Relaxed structures: R-3m PdCoO2(01-12) on Fm-3m ThN(111)

4 cells of PdCoO2(01-12) on 6 of ThN(111), with [01-1-1] along [1-21]; the film is strained by +3.0% and −2.9% in the plane and −0.1% along its normal. The learned potential PET-MAD placed the film on the substrate, for up to three pairs of terminations. DFT then relaxed up to 6 Å on each side of the interface, with the rest of the substrate held and the rest of the film rigid, and the same atoms of each slab alone.

The interface (20 Co, 24 N, 40 O, 20 Pd and 24 Th atoms), relaxed in r2SCAN+rVV10:
128
Lattice="0 6.3202 0 -10.947 0 0 0 0 35.84" pbc="T T F"
N -9.128 1.055 6.96
N -5.479 1.055 6.96
N -1.83 1.055 6.96
N -7.304 4.215 6.96
N -3.655 4.215 6.96
N -0.005 4.215 6.96
Th -7.301 0.002 7.725
Th -3.652 0.002 7.725
Th -0.003 0.002 7.725
Th -9.125 3.162 7.725
Th -5.476 3.162 7.725
Th -1.827 3.162 7.725
N -7.298 2.108 9.593
N -3.65 2.108 9.593
N 0 2.108 9.593
N -9.123 5.268 9.593
N -5.474 5.268 9.593
N -1.825 5.268 9.593
Th -9.125 1.054 10.841
Th -5.476 1.054 10.841
Th -1.827 1.054 10.841
Th -7.3 4.214 10.841
Th -3.651 4.214 10.841
Th -0.002 4.214 10.841
N -7.294 0.02 12.258
N -3.651 0.018 12.28
N -0.008 0.02 12.258
N -9.125 3.127 12.291
N -5.464 3.15 12.286
N -1.838 3.15 12.286
Th -7.287 2.125 13.822
Th -0.016 2.125 13.823
Th -9.125 5.241 13.815
Th -3.651 2.126 13.857
Th -5.47 5.256 13.855
Th -1.833 5.256 13.855
N -9.125 1.129 15.209
N -5.448 1.134 15.381
N -1.854 1.134 15.381
N -10.941 4.147 15.372
N -7.308 4.147 15.372
N -3.651 4.122 15.438
Th -10.888 0.017 16.663
Th -7.362 0.017 16.663
Th -3.651 6.271 16.776
Th -9.125 3.175 16.872
Th -5.553 3.214 16.886
Th -1.75 3.214 16.886
O -3.652 2.079 17.66
O -9.125 0.757 18.217
O -6.152 0.695 18.455
O -1.152 0.695 18.454
Co -10.598 1.857 18.899
Co -7.653 1.857 18.899
Pd -9.126 5.106 19.001
Pd -6.333 5.038 19.092
Pd -0.971 5.038 19.092
Pd -3.652 5.156 19.166
Co -4.782 1.759 19.251
Co -2.522 1.758 19.251
O -9.126 3.016 19.39
O -6.327 3.02 19.492
O -0.977 3.021 19.492
O -3.652 3.034 19.822
O -10.488 1.404 20.921
O -7.763 1.404 20.921
O -5.05 1.393 21.047
O -2.254 1.393 21.047
Co -9.126 2.586 21.402
Co -6.407 2.596 21.441
Co -0.897 2.596 21.441
Pd -10.482 5.783 21.459
Pd -7.769 5.783 21.459
Pd -5.039 5.76 21.511
Pd -2.266 5.76 21.511
Co -3.652 2.586 21.573
O -10.483 3.806 21.939
O -7.768 3.806 21.939
O -5.029 3.793 21.983
O -2.275 3.793 21.983
O -9.126 2.161 23.262
O -6.398 2.162 23.285
O -0.906 2.162 23.285
O -3.652 2.151 23.37
Pd -9.125 0.198 23.809
Pd -6.388 0.198 23.809
Pd -3.652 0.198 23.809
Pd -0.915 0.198 23.809
Co -10.494 3.357 23.809
Co -7.757 3.357 23.809
Co -5.021 3.357 23.809
Co -2.284 3.357 23.809
O -9.125 4.55 24.325
O -6.388 4.55 24.325
O -3.651 4.55 24.325
O -0.914 4.55 24.325
O -10.493 2.905 25.645
O -7.757 2.905 25.645
O -5.02 2.905 25.645
O -2.283 2.905 25.645
Pd -10.493 0.947 26.131
Pd -7.756 0.947 26.131
Pd -5.019 0.947 26.131
Pd -2.283 0.947 26.131
Co -9.126 4.098 26.165
Co -6.389 4.098 26.165
Co -3.652 4.098 26.165
Co -0.916 4.098 26.165
O -10.494 5.298 26.645
O -7.757 5.298 26.645
O -5.02 5.298 26.645
O -2.284 5.298 26.645
O -9.125 3.696 28.048
O -6.388 3.696 28.048
O -3.651 3.696 28.048
O -0.915 3.696 28.048
Pd -9.122 1.672 28.437
Pd -6.385 1.672 28.437
Pd -3.648 1.672 28.437
Pd -0.912 1.672 28.437
Co -10.494 4.98 28.452
Co -7.757 4.98 28.452
Co -5.02 4.98 28.452
Co -2.283 4.98 28.452
O -9.126 6.072 28.968
O -6.389 6.072 28.968
O -3.652 6.072 28.968
O -0.916 6.072 28.968

The strained slab of R-3m PdCoO2(01-12) alone (20 Co, 40 O and 20 Pd atoms), relaxed in r2SCAN+rVV10:
80
Lattice="0 6.3202 0 -10.947 0 0 0 0 24" pbc="T T F"
O -9.127 0.702 6.855
O -6.39 0.702 6.855
O -3.653 0.702 6.854
O -0.916 0.702 6.855
Co -10.495 1.799 7.364
Co -7.758 1.799 7.364
Co -5.022 1.799 7.364
Co -2.285 1.799 7.364
Pd -9.127 5.104 7.374
Pd -6.39 5.104 7.374
Pd -3.653 5.104 7.374
Pd -0.917 5.104 7.374
O -9.127 3.08 7.788
O -6.39 3.08 7.788
O -3.653 3.08 7.788
O -0.917 3.08 7.787
O -10.495 1.464 9.174
O -7.758 1.464 9.174
O -5.022 1.464 9.174
O -2.285 1.464 9.174
Co -9.127 2.668 9.644
Co -6.39 2.668 9.644
Co -3.653 2.668 9.644
Co -0.917 2.668 9.644
Pd -10.495 5.821 9.669
Pd -7.758 5.821 9.669
Pd -5.022 5.821 9.669
Pd -2.285 5.821 9.669
O -10.495 3.867 10.157
O -7.759 3.867 10.157
O -5.022 3.867 10.157
O -2.285 3.867 10.157
O -9.127 2.223 11.493
O -6.391 2.223 11.493
O -3.654 2.223 11.493
O -0.917 2.223 11.493
Pd -9.127 0.259 11.999
Pd -6.39 0.259 11.999
Pd -3.653 0.259 11.999
Pd -0.916 0.259 11.999
Co -10.496 3.419 11.999
Co -7.759 3.419 11.999
Co -5.022 3.419 11.999
Co -2.285 3.419 11.999
O -9.126 4.612 12.515
O -6.389 4.612 12.515
O -3.653 4.612 12.515
O -0.916 4.612 12.515
O -10.495 2.966 13.836
O -7.758 2.966 13.836
O -5.021 2.966 13.836
O -2.285 2.966 13.836
Pd -10.495 1.008 14.321
Pd -7.758 1.008 14.321
Pd -5.021 1.008 14.321
Pd -2.284 1.008 14.321
Co -9.127 4.16 14.355
Co -6.391 4.16 14.355
Co -3.654 4.16 14.355
Co -0.917 4.16 14.355
O -10.495 5.359 14.835
O -7.759 5.359 14.835
O -5.022 5.359 14.835
O -2.285 5.359 14.835
O -9.127 3.758 16.238
O -6.39 3.758 16.238
O -3.653 3.758 16.238
O -0.916 3.758 16.238
Pd -9.123 1.733 16.627
Pd -6.387 1.733 16.627
Pd -3.65 1.733 16.627
Pd -0.913 1.733 16.627
Co -10.495 5.042 16.642
Co -7.758 5.042 16.642
Co -5.022 5.042 16.642
Co -2.285 5.042 16.642
O -9.127 6.133 17.158
O -6.391 6.133 17.158
O -3.654 6.133 17.158
O -0.917 6.133 17.158
